Relaxed structures: Cr(110) on La-ended La2SiO5(010) (X1 oxyorthosilicate structure)

The metal film is strained to fit the substrate, and the learned potential PET-MAD placed it. DFT then relaxed the substrate's upper half and the film's two nearest planes, with the rest of the film rigid.

The substrate's slab alone (16 La, 40 O and 8 Si atoms), relaxed in r2SCAN+rVV10:
64
Lattice="7.0313 0 0 2.9526 8.806 0 0 0 33.438" pbc="T T F"
O 2.617 0.568 5.5
O 3.69 7.233 5.8
O 7.977 7.459 6.141
Si 4.414 8.622 6.276
O 2.102 5.086 6.354
La 6.723 4.484 6.644
Si 2.289 6.706 6.583
O 7.289 0.803 6.786
La 4.588 0.858 6.802
O 4.977 3.192 6.811
O 5.32 8.224 7.728
O 2.571 6.842 8.183
La 3.194 4.381 8.369
O 5.388 5.584 8.367
O 7.787 3.578 8.479
O 3.207 1.915 8.947
Si 5.433 7.104 8.93
La 0.941 1.282 8.968
O 5.58 0.983 9.232
O 6.78 7.083 9.864
O 4.339 7.59 10.015
Si 4.402 1.766 10.079
O 4.752 3.325 10.448
La 6.888 4.609 10.467
O 2.148 5.282 10.501
La 9.002 7.651 10.564
O 0.614 0.857 11.379
O 4.041 0.889 11.376
La 5.482 7.832 12.122
O 8.11 3.354 12.267
La 3.38 4.519 12.341
O 5.646 5.406 12.32
Si 0.895 1.774 12.667
O 3.283 6.984 12.775
O 7.831 7.571 12.915
O 2.147 1.179 13.518
O 6.706 1.792 13.766
Si 9.061 7.005 13.836
O 4.338 3.321 14.171
La 4.503 0.957 14.342
La 6.569 4.299 14.269
O 1.845 5.434 14.259
O 5.835 7.912 15.052
O 9.223 7.978 15.122
La 0.997 0.975 15.729
O 5.125 5.47 15.907
O 7.824 3.319 16.047
La 3.049 4.144 16.075
Si 5.516 6.99 16.335
O 3.269 1.675 16.451
O 5.813 1.266 16.901
O 4.33 7.793 17.196
O 6.694 6.799 17.457
Si 4.403 1.666 17.665
O 2.128 5.362 17.801
La 8.902 7.662 17.831
O 4.443 3.22 18.178
La 6.877 4.27 18.257
O 4.141 0.523 18.777
La 5.297 7.689 19.444
O 5.493 5.557 19.736
O 3.088 7.181 19.732
O 1.265 3.601 19.755
La 3.172 4.736 19.773

The strained film alone (40 Cr atoms), relaxed in r2SCAN+rVV10:
40
Lattice="7.0313 0 0 2.9526 8.806 0 0 0 33.438" pbc="T T F"
Cr 6.261 0.415 21.971
Cr 1.634 1.296 21.971
Cr 4.039 2.176 21.971
Cr 6.444 3.057 21.971
Cr 1.817 3.938 21.971
Cr 4.222 4.818 21.971
Cr 6.626 5.699 21.971
Cr 9.031 6.579 21.971
Cr 4.404 7.46 21.971
Cr 6.809 8.341 21.971
Cr 2.745 0.415 24.046
Cr 5.15 1.296 24.046
Cr 7.555 2.177 24.046
Cr 2.928 3.057 24.046
Cr 5.333 3.938 24.046
Cr 7.737 4.818 24.046
Cr 3.111 5.699 24.046
Cr 5.515 6.58 24.046
Cr 7.92 7.46 24.046
Cr 3.293 8.341 24.046
Cr 6.261 0.416 26.125
Cr 1.634 1.296 26.125
Cr 4.039 2.177 26.125
Cr 6.444 3.057 26.125
Cr 1.817 3.938 26.125
Cr 4.222 4.818 26.125
Cr 6.626 5.699 26.125
Cr 9.031 6.58 26.125
Cr 4.404 7.46 26.125
Cr 6.809 8.341 26.125
Cr 2.745 0.416 28.207
Cr 5.15 1.296 28.207
Cr 7.555 2.177 28.207
Cr 2.928 3.057 28.207
Cr 5.333 3.938 28.207
Cr 7.737 4.818 28.207
Cr 3.111 5.699 28.207
Cr 5.515 6.58 28.207
Cr 7.92 7.46 28.207
Cr 3.293 8.341 28.207
